Relaxed surfaces of Hf3ZrO (Cm)

Miller indices refer to the conventional cell with roughly a = 10.3 Å, b = 6.5 Å, c = 5.6 Å, beta = 90.1°. A slab's termination, or an adsorbate's site, needn't be the most stable one. Unless it was free, the lattice is the bulk crystal's, which may come from another functional.

A (001) slab (24 Hf, 8 O and 8 Zr atoms), relaxed in RPBE with the first 22 atoms held:
40
Lattice="6.1316 0 0 -0.8026 11.0448 0 0 0 26.3364" pbc="T T F"
O 3.533 2.218 6.48
O 0.066 7.74 6.48
Hf 5.259 1.361 7.219
Hf 3.511 4.145 7.219
Hf 1.792 6.883 7.219
Hf 0.043 9.667 7.219
Hf 2.18 1.369 7.971
Hf 4.845 6.891 7.971
Zr 0.437 4.124 8.244
Zr 3.102 9.646 8.244
Zr 4.366 2.741 9.991
Hf 2.662 5.521 9.995
Zr 0.899 8.263 9.991
Hf 5.326 11.043 9.995
Hf 1.318 2.751 10.936
Hf 5.715 5.514 10.936
Hf 3.983 8.274 10.936
Hf 2.248 11.037 10.936
O 1.038 0.652 11.912
O 3.316 2.082 11.924
O 3.702 6.174 11.912
O -0.151 7.604 11.924
Hf 5.247 1.376 12.807
Hf 3.519 4.128 12.807
Hf 1.78 6.898 12.807
Hf 0.052 9.651 12.807
Hf 2.187 1.373 13.765
Zr 0.492 4.159 13.844
Hf 4.852 6.895 13.765
Zr 3.157 9.681 13.844
Zr 4.365 2.742 15.555
Zr 0.898 8.264 15.555
Hf 0.008 0.006 15.808
Hf 2.672 5.528 15.808
Hf 3.07 0.003 16.565
Hf 1.336 2.764 16.565
Hf -0.397 5.525 16.565
Hf 4 8.287 16.565
O 1.35 0.848 17.32
O 4.015 6.371 17.32

A (001) slab (24 Hf, 8 O and 8 Zr atoms), relaxed in RPBE with the first 22 atoms held:
40
Lattice="6.1316 0 0 -0.8026 11.0448 0 0 0 26.3364" pbc="T T F"
O 1.321 0.83 6.523
O 3.985 6.352 6.523
Hf 1.307 2.747 7.275
Hf 5.706 5.507 7.275
Hf 3.971 8.269 7.275
Hf 2.239 11.029 7.275
Hf 2.646 5.511 8.041
Hf 5.31 11.034 8.041
Zr 4.347 2.73 8.284
Zr 0.88 8.253 8.284
Zr 0.454 4.134 10.017
Zr 3.118 9.657 10.017
Hf 2.173 1.364 10.053
Hf 4.838 6.887 10.053
Hf 5.244 1.367 11.054
Hf 3.51 4.129 11.054
Hf 1.777 6.89 11.054
Hf 0.043 9.651 11.054
O 1.038 0.652 11.924
O 3.316 2.082 11.912
O 3.702 6.174 11.924
O -0.151 7.604 11.912
Hf 1.314 2.753 12.918
Hf 5.715 5.509 12.918
Hf 3.979 8.276 12.918
Hf 2.248 11.032 12.918
Zr 4.364 2.74 13.81
Zr 0.897 8.262 13.81
Hf 0.022 0.014 13.875
Hf 2.687 5.536 13.875
Zr 0.436 4.123 15.599
Zr 3.1 9.646 15.599
Hf 2.191 1.375 15.874
Hf 4.855 6.898 15.874
Hf 5.272 1.368 16.618
Hf 3.522 4.153 16.618
Hf 1.804 6.89 16.618
Hf 0.055 9.676 16.618
O 3.544 2.225 17.354
O 0.077 7.747 17.354

A (001) slab with H added as an adsorbate (1 H, 24 Hf, 8 O and 8 Zr atoms), relaxed in RPBE with the first 22 atoms held:
41
Lattice="6.1316 0 0 -0.8026 11.0448 0 0 0 26.3364" pbc="T T F"
O 3.533 2.218 6.48
O 0.066 7.74 6.48
Hf 5.259 1.361 7.219
Hf 3.511 4.145 7.219
Hf 1.792 6.883 7.219
Hf 0.043 9.667 7.219
Hf 2.18 1.369 7.971
Hf 4.845 6.891 7.971
Zr 0.437 4.124 8.244
Zr 3.102 9.646 8.244
Zr 4.366 2.741 9.991
Hf 2.662 5.521 9.995
Zr 0.899 8.263 9.991
Hf 5.326 11.043 9.995
Hf 1.318 2.751 10.936
Hf 5.715 5.514 10.936
Hf 3.983 8.274 10.936
Hf 2.248 11.037 10.936
O 1.038 0.652 11.912
O 3.316 2.082 11.924
O 3.702 6.174 11.912
O -0.151 7.604 11.924
Hf 5.245 1.373 12.806
Hf 3.519 4.129 12.805
Hf 1.783 6.9 12.811
Hf 0.05 9.651 12.811
Hf 2.185 1.385 13.76
Zr 0.497 4.15 13.83
Hf 4.861 6.886 13.761
Zr 3.152 9.688 13.826
Zr 4.339 2.751 15.552
Zr 0.879 8.243 15.551
Hf 6.111 0.004 15.807
Hf 2.64 5.506 15.834
Hf 3.984 8.272 16.535
Hf 2.259 11.042 16.533
Hf 1.337 2.793 16.629
Hf -0.396 5.533 16.634
O 1.324 0.846 17.282
O 4.008 6.368 17.338
H 1.397 4.742 17.402

A (001) slab with H added as an adsorbate (1 H, 24 Hf, 8 O and 8 Zr atoms), relaxed in RPBE with the first 22 atoms held:
41
Lattice="6.1316 0 0 -0.8026 11.0448 0 0 0 26.3364" pbc="T T F"
O 1.321 0.83 6.523
O 3.985 6.352 6.523
Hf 1.307 2.747 7.275
Hf 5.706 5.507 7.275
Hf 3.971 8.269 7.275
Hf 2.239 11.029 7.275
Hf 2.646 5.511 8.041
Hf 5.31 11.034 8.041
Zr 4.347 2.73 8.284
Zr 0.88 8.253 8.284
Zr 0.454 4.134 10.017
Zr 3.118 9.657 10.017
Hf 2.173 1.364 10.053
Hf 4.838 6.887 10.053
Hf 5.244 1.367 11.054
Hf 3.51 4.129 11.054
Hf 1.777 6.89 11.054
Hf 0.043 9.651 11.054
O 1.038 0.652 11.924
O 3.316 2.082 11.912
O 3.702 6.174 11.924
O -0.151 7.604 11.912
Hf 1.317 2.754 12.916
Hf 5.712 5.512 12.919
Hf 3.981 8.278 12.918
Hf 2.258 11.03 12.91
Zr 4.374 2.739 13.805
Zr 0.902 8.268 13.804
Hf 0.032 0.009 13.876
Hf 2.68 5.542 13.865
Zr 0.424 4.099 15.598
Zr 3.077 9.655 15.602
Hf 2.164 1.354 15.895
Hf 4.835 6.894 15.865
Hf 3.514 4.139 16.592
Hf 1.803 6.882 16.591
Hf 5.273 1.38 16.683
Hf 0.059 9.694 16.678
O 0.058 7.741 17.317
O 3.539 2.221 17.372
H 0.926 0.592 17.456

A (001) slab with Cl added as an adsorbate (1 Cl, 24 Hf, 8 O and 8 Zr atoms), relaxed in RPBE with the first 22 atoms held:
41
Lattice="6.1316 0 0 -0.8026 11.0448 0 0 0 26.3364" pbc="T T F"
O 3.533 2.218 6.48
O 0.066 7.74 6.48
Hf 5.259 1.361 7.219
Hf 3.511 4.145 7.219
Hf 1.792 6.883 7.219
Hf 0.043 9.667 7.219
Hf 2.18 1.369 7.971
Hf 4.845 6.891 7.971
Zr 0.437 4.124 8.244
Zr 3.102 9.646 8.244
Zr 4.366 2.741 9.991
Hf 2.662 5.521 9.995
Zr 0.899 8.263 9.991
Hf 5.326 11.043 9.995
Hf 1.318 2.751 10.936
Hf 5.715 5.514 10.936
Hf 3.983 8.274 10.936
Hf 2.248 11.037 10.936
O 1.038 0.652 11.912
O 3.316 2.082 11.924
O 3.702 6.174 11.912
O -0.151 7.604 11.924
Hf 5.246 1.378 12.806
Hf 3.522 4.127 12.804
Hf 1.782 6.897 12.806
Hf 0.048 9.652 12.807
Hf 2.185 1.387 13.764
Hf 4.864 6.881 13.768
Zr 3.147 9.691 13.812
Zr 0.512 4.151 13.927
Zr 0.878 8.235 15.54
Zr 4.328 2.757 15.56
Hf 2.664 5.544 15.798
Hf 5.315 11.039 15.779
Hf 3.981 8.298 16.501
Hf 2.279 11.034 16.512
Hf 1.332 2.737 16.709
Hf 5.686 5.554 16.69
O 1.328 0.792 17.285
O 3.946 6.39 17.323
Cl 1.159 4.602 18.484

A (001) slab with Cl added as an adsorbate (1 Cl, 24 Hf, 8 O and 8 Zr atoms), relaxed in RPBE with the first 22 atoms held:
41
Lattice="6.1316 0 0 -0.8026 11.0448 0 0 0 26.3364" pbc="T T F"
O 1.321 0.83 6.523
O 3.985 6.352 6.523
Hf 1.307 2.747 7.275
Hf 5.706 5.507 7.275
Hf 3.971 8.269 7.275
Hf 2.239 11.029 7.275
Hf 2.646 5.511 8.041
Hf 5.31 11.034 8.041
Zr 4.347 2.73 8.284
Zr 0.88 8.253 8.284
Zr 0.454 4.134 10.017
Zr 3.118 9.657 10.017
Hf 2.173 1.364 10.053
Hf 4.838 6.887 10.053
Hf 5.244 1.367 11.054
Hf 3.51 4.129 11.054
Hf 1.777 6.89 11.054
Hf 0.043 9.651 11.054
O 1.038 0.652 11.924
O 3.316 2.082 11.912
O 3.702 6.174 11.924
O -0.151 7.604 11.912
Hf 1.315 2.753 12.907
Hf 5.708 5.513 12.914
Hf 3.982 8.277 12.92
Hf 2.262 11.028 12.903
Zr 4.374 2.733 13.813
Zr 0.904 8.271 13.806
Hf 0.052 0.01 13.92
Hf 2.668 5.542 13.855
Zr 0.418 4.092 15.586
Zr 3.065 9.665 15.606
Hf 4.841 6.883 15.834
Hf 2.182 1.392 15.859
Hf 3.508 4.16 16.571
Hf 1.822 6.88 16.574
Hf 5.217 1.41 16.731
Hf 0.061 9.639 16.744
O 0.061 7.695 17.321
O 3.485 2.247 17.379
Cl 0.695 0.454 18.525

A (100) slab (12 Hf, 4 O and 4 Zr atoms), relaxed in RPBE with the first 10 atoms held:
20
Lattice="5.6743 0 0 0 6.5205 0 0 0 24.0451" pbc="T T F"
Hf 3.785 0 6.366
Hf 0.903 1.645 6.361
Zr 3.808 3.26 6.413
Hf 0.903 4.876 6.361
O 1.921 0 7.601
Zr 5.665 0 8.839
Hf 2.783 1.63 8.852
Hf 5.669 3.26 8.874
Hf 2.783 4.89 8.852
O 1.912 3.26 10.102
Hf 0.951 1.638 11.502
Hf 3.782 3.26 11.513
Hf 0.951 4.883 11.502
Zr 3.791 0 11.56
O 1.923 3.26 12.791
Zr 5.626 3.26 13.929
Hf 0.062 0 14.014
Hf 2.775 1.617 14.06
Hf 2.775 4.904 14.06
O 1.913 0 15.029

A (100) slab with H added as an adsorbate (1 H, 24 Hf, 8 O and 8 Zr atoms), relaxed in RPBE with the first 20 atoms held:
41
Lattice="5.6743 6.5205 0 -5.6743 6.5205 0 0 0 24.0451" pbc="T T F"
O -3.752 6.521 6.569
O 1.922 6.521 6.569
Hf -2.887 4.909 7.54
Hf 2.787 4.909 7.54
Hf -2.887 8.132 7.54
Hf 2.787 8.132 7.54
Hf -5.614 6.521 7.565
Hf 0.06 6.521 7.565
Zr -0.05 3.26 7.651
Zr -0.05 9.781 7.651
O 1.924 3.26 8.753
O 1.924 9.781 8.753
Hf 0.936 1.631 10.089
Hf -1.891 3.26 10.102
Hf 0.936 4.889 10.089
Zr -1.855 6.521 10.086
Zr 3.819 6.521 10.086
Hf 0.936 8.152 10.089
Hf -1.891 9.781 10.102
Hf 0.936 11.41 10.089
O 1.907 9.781 11.448
O 1.899 3.26 11.455
Hf -2.901 4.883 12.744
Hf 2.776 4.895 12.743
Hf -2.9 8.146 12.743
Hf 2.775 8.158 12.744
Hf 0.002 9.78 12.729
Hf 0.021 3.26 12.766
Zr -0.027 6.521 12.796
Zr 5.647 6.519 12.797
O -3.761 6.508 14.004
O 1.915 6.533 14.003
Zr -1.84 3.262 15.183
Hf -1.906 6.493 15.23
Hf 3.769 6.547 15.231
Zr -1.831 9.779 15.192
Hf 0.919 1.627 15.261
Hf 0.922 4.894 15.26
Hf 0.902 8.203 15.253
Hf 0.901 11.357 15.253
H 0.011 9.779 16.317

A (100) slab with H added as an adsorbate (1 H, 24 Hf, 8 O and 8 Zr atoms), relaxed in RPBE with the first 20 atoms held:
41
Lattice="5.6743 6.5205 0 -5.6743 6.5205 0 0 0 24.0451" pbc="T T F"
Hf 0.903 1.645 6.361
Zr -1.867 3.26 6.413
Hf 0.903 4.876 6.361
Hf -1.889 6.521 6.366
Hf 3.785 6.521 6.366
Hf 0.903 8.166 6.361
Zr -1.867 9.781 6.413
Hf 0.903 11.396 6.361
O -3.753 6.521 7.601
O 1.921 6.521 7.601
Zr -0.009 6.521 8.839
Zr 5.665 6.521 8.839
Hf -0.005 3.26 8.874
Hf -2.891 4.89 8.852
Hf 2.783 4.89 8.852
Hf -2.891 8.151 8.852
Hf 2.783 8.151 8.852
Hf -0.005 9.781 8.874
O 1.912 3.26 10.102
O 1.912 9.781 10.102
Hf 0.974 1.63 11.515
Hf -1.889 3.26 11.516
Hf 0.974 4.891 11.515
Hf 0.959 8.154 11.496
Hf -1.898 9.781 11.484
Hf 0.959 11.407 11.496
Zr -1.874 6.525 11.564
Zr 3.8 6.516 11.563
O 1.963 3.26 12.827
O 1.909 9.781 12.783
Zr -0.055 3.26 13.915
Zr -0.084 9.781 13.909
Hf -2.91 4.899 14.046
Hf -5.619 6.52 14.018
Hf 0.055 6.52 14.018
Hf 2.765 8.142 14.045
Hf 2.776 4.92 14.104
Hf -2.899 8.121 14.104
O -3.773 6.506 15.038
O 1.901 6.535 15.037
H -1.966 9.781 14.956

A (100) slab with H added as an adsorbate (1 H, 24 Hf, 8 O and 8 Zr atoms), relaxed in RPBE with the first 20 atoms held:
41
Lattice="5.6743 6.5205 0 -5.6743 6.5205 0 0 0 24.0451" pbc="T T F"
O -3.752 6.521 6.569
O 1.922 6.521 6.569
Hf -2.887 4.909 7.54
Hf 2.787 4.909 7.54
Hf -2.887 8.132 7.54
Hf 2.787 8.132 7.54
Hf -5.614 6.521 7.565
Hf 0.06 6.521 7.565
Zr -0.05 3.26 7.651
Zr -0.05 9.781 7.651
O 1.924 3.26 8.753
O 1.924 9.781 8.753
Hf 0.936 1.631 10.089
Hf -1.891 3.26 10.102
Hf 0.936 4.889 10.089
Zr -1.855 6.521 10.086
Zr 3.819 6.521 10.086
Hf 0.936 8.152 10.089
Hf -1.891 9.781 10.102
Hf 0.936 11.41 10.089
O 1.902 3.254 11.453
O 1.902 9.787 11.453
Hf 0.002 3.235 12.757
Hf -2.884 4.887 12.751
Hf 2.749 4.883 12.756
Zr -0.017 6.521 12.754
Zr 5.667 6.521 12.791
Hf -2.884 8.154 12.751
Hf 2.749 8.158 12.756
Hf 0.002 9.806 12.757
O -3.739 6.521 14.009
O 1.904 6.521 14.032
Zr -1.885 3.24 15.182
Hf 0.86 4.872 15.24
Hf -1.83 6.521 15.238
Hf 3.82 6.521 15.196
Hf 0.86 8.169 15.24
Zr -1.885 9.801 15.182
Hf 0.948 1.643 15.256
Hf 0.948 11.398 15.256
H 0.059 6.521 16.263

A (100) slab with Cl added as an adsorbate (1 Cl, 24 Hf, 8 O and 8 Zr atoms), relaxed in RPBE with the first 20 atoms held:
41
Lattice="5.6743 6.5205 0 -5.6743 6.5205 0 0 0 24.0451" pbc="T T F"
O -3.752 6.521 6.569
O 1.922 6.521 6.569
Hf -2.887 4.909 7.54
Hf 2.787 4.909 7.54
Hf -2.887 8.132 7.54
Hf 2.787 8.132 7.54
Hf -5.614 6.521 7.565
Hf 0.06 6.521 7.565
Zr -0.05 3.26 7.651
Zr -0.05 9.781 7.651
O 1.924 3.26 8.753
O 1.924 9.781 8.753
Hf 0.936 1.631 10.089
Hf -1.891 3.26 10.102
Hf 0.936 4.889 10.089
Zr -1.855 6.521 10.086
Zr 3.819 6.521 10.086
Hf 0.936 8.152 10.089
Hf -1.891 9.781 10.102
Hf 0.936 11.41 10.089
O 1.91 9.781 11.448
O 1.893 3.26 11.459
Hf -2.886 4.891 12.732
Hf 2.774 4.887 12.733
Hf 2.789 8.15 12.732
Hf -2.9 8.155 12.733
Hf 0.034 9.781 12.749
Hf 0.012 3.26 12.815
Zr -0.016 6.534 12.782
Zr 5.659 6.507 12.782
O -3.752 6.524 13.99
O 1.922 6.517 13.99
Zr -1.839 9.781 15.132
Zr -1.892 3.261 15.232
Hf -1.893 6.542 15.213
Hf 3.782 6.499 15.212
Hf 0.931 1.572 15.304
Hf 0.931 4.949 15.304
Hf 0.941 8.163 15.254
Hf 0.941 11.399 15.254
Cl 0.195 3.26 17.174

A (100) slab with Cl added as an adsorbate (1 Cl, 24 Hf, 8 O and 8 Zr atoms), relaxed in RPBE with the first 20 atoms held:
41
Lattice="5.6743 6.5205 0 -5.6743 6.5205 0 0 0 24.0451" pbc="T T F"
O -3.752 6.521 6.569
O 1.922 6.521 6.569
Hf -2.887 4.909 7.54
Hf 2.787 4.909 7.54
Hf -2.887 8.132 7.54
Hf 2.787 8.132 7.54
Hf -5.614 6.521 7.565
Hf 0.06 6.521 7.565
Zr -0.05 3.26 7.651
Zr -0.05 9.781 7.651
O 1.924 3.26 8.753
O 1.924 9.781 8.753
Hf 0.936 1.631 10.089
Hf -1.891 3.26 10.102
Hf 0.936 4.889 10.089
Zr -1.855 6.521 10.086
Zr 3.819 6.521 10.086
Hf 0.936 8.152 10.089
Hf -1.891 9.781 10.102
Hf 0.936 11.41 10.089
O 1.906 3.246 11.453
O 1.906 9.795 11.453
Hf 0.006 3.262 12.731
Hf 2.765 4.885 12.727
Hf 2.765 8.156 12.727
Hf 0.006 9.779 12.731
Hf -2.906 4.894 12.78
Zr -0.026 6.521 12.758
Zr 5.646 6.521 12.832
Hf -2.906 8.147 12.78
O 1.899 6.521 13.969
O -3.758 6.521 14.066
Zr -1.846 3.218 15.165
Hf 0.891 4.888 15.235
Hf 3.732 6.521 15.2
Hf 0.891 8.153 15.235
Zr -1.846 9.823 15.165
Hf 0.876 1.717 15.258
Hf -1.821 6.521 15.266
Hf 0.876 11.324 15.258
Cl -3.773 6.521 17.112

A (100) slab with Cl added as an adsorbate (1 Cl, 24 Hf, 8 O and 8 Zr atoms), relaxed in RPBE with the first 20 atoms held:
41
Lattice="5.6743 6.5205 0 -5.6743 6.5205 0 0 0 24.0451" pbc="T T F"
O -3.752 6.521 6.569
O 1.922 6.521 6.569
Hf -2.887 4.909 7.54
Hf 2.787 4.909 7.54
Hf -2.887 8.132 7.54
Hf 2.787 8.132 7.54
Hf -5.614 6.521 7.565
Hf 0.06 6.521 7.565
Zr -0.05 3.26 7.651
Zr -0.05 9.781 7.651
O 1.924 3.26 8.753
O 1.924 9.781 8.753
Hf 0.936 1.631 10.089
Hf -1.891 3.26 10.102
Hf 0.936 4.889 10.089
Zr -1.855 6.521 10.086
Zr 3.819 6.521 10.086
Hf 0.936 8.152 10.089
Hf -1.891 9.781 10.102
Hf 0.936 11.41 10.089
O 1.907 9.781 11.446
O 1.898 3.26 11.465
Hf -2.908 4.894 12.733
Hf 2.766 8.147 12.733
Hf 0.004 9.781 12.743
Hf 0.035 3.26 12.826
Hf 2.787 4.879 12.756
Zr -0.021 6.507 12.767
Zr 5.653 6.534 12.767
Hf -2.887 8.162 12.756
O -3.762 6.524 13.986
O 1.912 6.517 13.986
Zr -1.938 3.26 15.154
Hf -1.873 6.476 15.211
Hf 3.801 6.565 15.211
Hf 0.897 8.18 15.239
Zr -1.842 9.781 15.201
Hf 0.897 11.382 15.239
Hf 0.949 1.53 15.305
Hf 0.949 4.991 15.305
Cl 1.584 3.26 17.144

A (001) slab with H added as an adsorbate (1 H, 24 Hf, 8 O and 8 Zr atoms), relaxed in RPBE with the first 30 atoms held:
41
Lattice="6.1316 0 0 -0.8026 11.0448 0 0 0 26.3364" pbc="T T F"
O 3.533 2.218 6.48
O 0.066 7.74 6.48
Hf 5.259 1.361 7.219
Hf 3.511 4.145 7.219
Hf 1.792 6.883 7.219
Hf 0.043 9.667 7.219
Hf 2.18 1.369 7.971
Hf 4.845 6.891 7.971
Zr 0.437 4.124 8.244
Zr 3.102 9.646 8.244
Zr 4.366 2.741 9.991
Hf 2.662 5.521 9.995
Zr 0.899 8.263 9.991
Hf 5.326 11.043 9.995
Hf 1.318 2.751 10.936
Hf 5.715 5.514 10.936
Hf 3.983 8.274 10.936
Hf 2.248 11.037 10.936
O 1.038 0.652 11.912
O 3.316 2.082 11.924
O 3.702 6.174 11.912
O -0.151 7.604 11.924
Hf 5.244 1.367 12.783
Hf 3.51 4.129 12.783
Hf 1.777 6.89 12.783
Hf 0.043 9.651 12.783
Hf 2.173 1.364 13.784
Zr 0.454 4.134 13.819
Hf 4.838 6.887 13.784
Zr 3.118 9.657 13.819
Zr 4.326 2.741 15.55
Zr 0.864 8.235 15.548
Hf 2.617 5.494 15.824
Hf 5.289 11.034 15.796
Hf 3.96 8.256 16.546
Hf 2.235 11.026 16.539
Hf 1.313 2.777 16.624
Hf 5.711 5.52 16.632
O 1.301 0.832 17.283
O 3.985 6.352 17.343
H 1.374 4.729 17.391

A (001) slab with H added as an adsorbate (1 H, 24 Hf, 8 O and 8 Zr atoms), relaxed in RPBE with the first 30 atoms held:
41
Lattice="6.1316 0 0 -0.8026 11.0448 0 0 0 26.3364" pbc="T T F"
O 1.321 0.83 6.523
O 3.985 6.352 6.523
Hf 1.307 2.747 7.275
Hf 5.706 5.507 7.275
Hf 3.971 8.269 7.275
Hf 2.239 11.029 7.275
Hf 2.646 5.511 8.041
Hf 5.31 11.034 8.041
Zr 4.347 2.73 8.284
Zr 0.88 8.253 8.284
Zr 0.454 4.134 10.017
Zr 3.118 9.657 10.017
Hf 2.173 1.364 10.053
Hf 4.838 6.887 10.053
Hf 5.244 1.367 11.054
Hf 3.51 4.129 11.054
Hf 1.777 6.89 11.054
Hf 0.043 9.651 11.054
O 1.038 0.652 11.924
O 3.316 2.082 11.912
O 3.702 6.174 11.924
O -0.151 7.604 11.912
Hf 1.318 2.751 12.9
Hf 5.715 5.514 12.9
Hf 3.983 8.274 12.9
Hf 2.248 11.037 12.9
Zr 4.366 2.741 13.846
Hf 2.662 5.521 13.841
Zr 0.899 8.263 13.846
Hf 5.326 11.043 13.841
Zr 0.424 4.1 15.594
Zr 3.079 9.655 15.598
Hf 2.15 1.347 15.887
Hf 4.825 6.886 15.86
Hf 3.499 4.129 16.603
Hf 1.788 6.874 16.596
Hf 5.255 1.373 16.686
Hf 0.046 9.683 16.676
O 0.046 7.735 17.326
H 0.913 0.584 17.444
O 3.526 2.213 17.384

A (001) slab with OH added as an adsorbate (1 H, 24 Hf, 9 O and 8 Zr atoms), relaxed in RPBE with the first 30 atoms held:
42
Lattice="6.1316 0 0 -0.8026 11.0448 0 0 0 26.3364" pbc="T T F"
O 1.321 0.83 6.523
O 3.985 6.352 6.523
Hf 1.307 2.747 7.275
Hf 5.706 5.507 7.275
Hf 3.971 8.269 7.275
Hf 2.239 11.029 7.275
Hf 2.646 5.511 8.041
Hf 5.31 11.034 8.041
Zr 4.347 2.73 8.284
Zr 0.88 8.253 8.284
Zr 0.454 4.134 10.017
Zr 3.118 9.657 10.017
Hf 2.173 1.364 10.053
Hf 4.838 6.887 10.053
Hf 5.244 1.367 11.054
Hf 3.51 4.129 11.054
Hf 1.777 6.89 11.054
Hf 0.043 9.651 11.054
O 1.038 0.652 11.924
O 3.316 2.082 11.912
O 3.702 6.174 11.924
O -0.151 7.604 11.912
Hf 1.318 2.751 12.9
Hf 5.715 5.514 12.9
Hf 3.983 8.274 12.9
Hf 2.248 11.037 12.9
Zr 4.366 2.741 13.846
Hf 2.662 5.521 13.841
Zr 0.899 8.263 13.846
Hf 5.326 11.043 13.841
Zr 0.419 4.104 15.588
Zr 3.095 9.668 15.599
Hf 2.16 1.379 15.852
Hf 4.836 6.877 15.851
Hf 3.477 4.128 16.602
Hf 1.804 6.876 16.591
Hf 5.195 1.412 16.723
Hf 0.074 9.635 16.705
O 0.066 7.717 17.356
O 3.481 2.222 17.451
O 0.812 0.531 17.747
H 1.271 0.822 18.555

A (001) slab with OH added as an adsorbate (1 H, 24 Hf, 9 O and 8 Zr atoms), relaxed in RPBE with the first 30 atoms held:
42
Lattice="6.1316 0 0 -0.8026 11.0448 0 0 0 26.3364" pbc="T T F"
O 3.533 2.218 6.48
O 0.066 7.74 6.48
Hf 5.259 1.361 7.219
Hf 3.511 4.145 7.219
Hf 1.792 6.883 7.219
Hf 0.043 9.667 7.219
Hf 2.18 1.369 7.971
Hf 4.845 6.891 7.971
Zr 0.437 4.124 8.244
Zr 3.102 9.646 8.244
Zr 4.366 2.741 9.991
Hf 2.662 5.521 9.995
Zr 0.899 8.263 9.991
Hf 5.326 11.043 9.995
Hf 1.318 2.751 10.936
Hf 5.715 5.514 10.936
Hf 3.983 8.274 10.936
Hf 2.248 11.037 10.936
O 1.038 0.652 11.912
O 3.316 2.082 11.924
O 3.702 6.174 11.912
O -0.151 7.604 11.924
Hf 5.244 1.367 12.783
Hf 3.51 4.129 12.783
Hf 1.777 6.89 12.783
Hf 0.043 9.651 12.783
Hf 2.173 1.364 13.784
Zr 0.454 4.134 13.819
Hf 4.838 6.887 13.784
Zr 3.118 9.657 13.819
Zr 4.334 2.754 15.546
Zr 0.853 8.244 15.546
Hf 2.622 5.527 15.789
Hf 5.291 11.027 15.791
Hf 3.934 8.263 16.539
Hf 2.246 11.024 16.531
Hf 1.331 2.74 16.649
Hf 5.657 5.553 16.662
O 1.314 0.819 17.301
O 3.939 6.361 17.391
O 1.262 4.673 17.705
H 1.734 4.971 18.501

A (100) slab with H added as an adsorbate (1 H, 12 Hf, 4 O and 4 Zr atoms), relaxed in RPBE with the first 11 atoms held:
21
Lattice="5.6743 0 0 0 6.5205 0 0 0 24.0451" pbc="T T F"
O 1.922 0 6.569
Hf 2.787 1.611 7.54
Hf 2.787 4.909 7.54
Hf 0.06 0 7.565
Zr 5.624 3.26 7.651
O 1.924 3.26 8.753
Zr 3.819 0 10.086
Hf 0.936 1.631 10.089
Hf 3.783 3.26 10.102
Hf 0.936 4.889 10.089
O 1.912 3.26 11.443
Hf 2.772 1.627 12.739
Hf 0.017 3.259 12.733
Hf 2.77 4.895 12.738
Zr 5.641 0 12.801
O 1.912 0.002 14.013
Hf 3.761 0 15.234
Zr 3.867 3.26 15.197
Hf 0.909 1.664 15.253
Hf 0.908 4.859 15.252
H 0.035 3.261 16.314

A (100) slab with H added as an adsorbate (1 H, 12 Hf, 4 O and 4 Zr atoms), relaxed in RPBE with the first 14 atoms held:
21
Lattice="5.6743 0 0 0 6.5205 0 0 0 24.0451" pbc="T T F"
Hf 3.785 0 6.366
Hf 0.903 1.645 6.361
Zr 3.808 3.26 6.413
Hf 0.903 4.876 6.361
O 1.921 0 7.601
Zr 5.665 0 8.839
Hf 2.783 1.63 8.852
Hf 5.669 3.26 8.874
Hf 2.783 4.89 8.852
O 1.912 3.26 10.102
Hf 3.783 3.26 11.443
Zr 3.819 0 11.46
Hf 0.936 1.631 11.456
Hf 0.936 4.889 11.456
O 1.932 3.261 12.775
Zr 5.573 3.261 13.873
Hf 0.024 0 13.967
Hf 2.756 1.608 14.035
Hf 2.757 4.913 14.035
H 3.695 3.26 14.913
O 1.876 0 14.98

A (100) slab with OH added as an adsorbate (1 H, 12 Hf, 5 O and 4 Zr atoms), relaxed in RPBE with the first 11 atoms held:
22
Lattice="5.6743 0 0 0 6.5205 0 0 0 24.0451" pbc="T T F"
O 1.922 0 6.569
Hf 2.787 1.611 7.54
Hf 2.787 4.909 7.54
Hf 0.06 0 7.565
Zr 5.624 3.26 7.651
O 1.924 3.26 8.753
Zr 3.819 0 10.086
Hf 0.936 1.631 10.089
Hf 3.783 3.26 10.102
Hf 0.936 4.889 10.089
O 1.912 3.26 11.443
Hf 0.01 3.261 12.724
Zr 5.632 0.001 12.797
Hf 2.758 1.629 12.755
Hf 2.758 4.893 12.755
O 1.888 0.001 13.996
Hf 3.764 0.001 15.247
Zr 3.836 3.262 15.151
Hf 0.872 1.67 15.253
Hf 0.872 4.853 15.252
O 1.898 0 16.517
H 1.896 0.001 17.489

A (100) slab with OH added as an adsorbate (1 H, 12 Hf, 5 O and 4 Zr atoms), relaxed in RPBE with the first 11 atoms held:
22
Lattice="5.6743 0 0 0 6.5205 0 0 0 24.0451" pbc="T T F"
O 1.922 0 6.569
Hf 2.787 1.611 7.54
Hf 2.787 4.909 7.54
Hf 0.06 0 7.565
Zr 5.624 3.26 7.651
O 1.924 3.26 8.753
Zr 3.819 0 10.086
Hf 0.936 1.631 10.089
Hf 3.783 3.26 10.102
Hf 0.936 4.889 10.089
O 1.912 3.26 11.443
Hf 2.782 1.628 12.729
Hf 2.782 4.892 12.73
Zr 5.653 0 12.78
Hf 0.035 3.26 12.764
O 1.919 0 13.997
Zr 3.872 3.259 15.183
Hf 3.769 6.52 15.212
Hf 0.91 1.597 15.293
Hf 0.909 4.924 15.293
O 0.213 3.26 16.578
H 0.203 3.262 17.55

A (001) slab (24 Hf, 8 O and 8 Zr atoms), relaxed in r2SCAN with the first 22 atoms held:
40
Lattice="6.0555 0 0 -0.8001 10.9113 0 0 0 26.237" pbc="T T F"
O 3.476 2.184 6.49
O 0.048 7.639 6.49
Hf 5.191 1.337 7.193
Hf 3.457 4.097 7.194
Hf 1.763 6.793 7.193
Hf 0.029 9.552 7.194
Hf 2.146 1.348 7.947
Hf 4.774 6.804 7.947
Zr 0.424 4.071 8.224
Zr 3.052 9.527 8.224
Hf 0.006 0.004 9.968
Zr 4.308 2.707 9.956
Hf 2.633 5.459 9.968
Zr 0.88 8.162 9.956
Hf 1.305 2.716 10.907
Hf 5.641 5.453 10.907
Hf 3.933 8.172 10.907
Hf 2.213 10.909 10.907
O 1.03 0.647 11.862
O 3.273 2.056 11.875
O 3.657 6.103 11.862
O -0.155 7.512 11.875
Hf 5.184 1.362 12.734
Hf 3.476 4.079 12.734
Hf 1.756 6.818 12.734
Hf 0.048 9.535 12.734
Hf 2.159 1.356 13.689
Hf 4.787 6.812 13.689
Zr 0.49 4.112 13.786
Zr 3.118 9.568 13.786
Zr 4.299 2.702 15.475
Zr 0.871 8.158 15.475
Hf 0.004 0.004 15.732
Hf 2.632 5.459 15.732
Hf 1.312 2.733 16.492
Hf -0.396 5.453 16.492
Hf 3.94 8.189 16.492
Hf 2.231 10.908 16.492
O 1.32 0.83 17.207
O 3.948 6.286 17.207
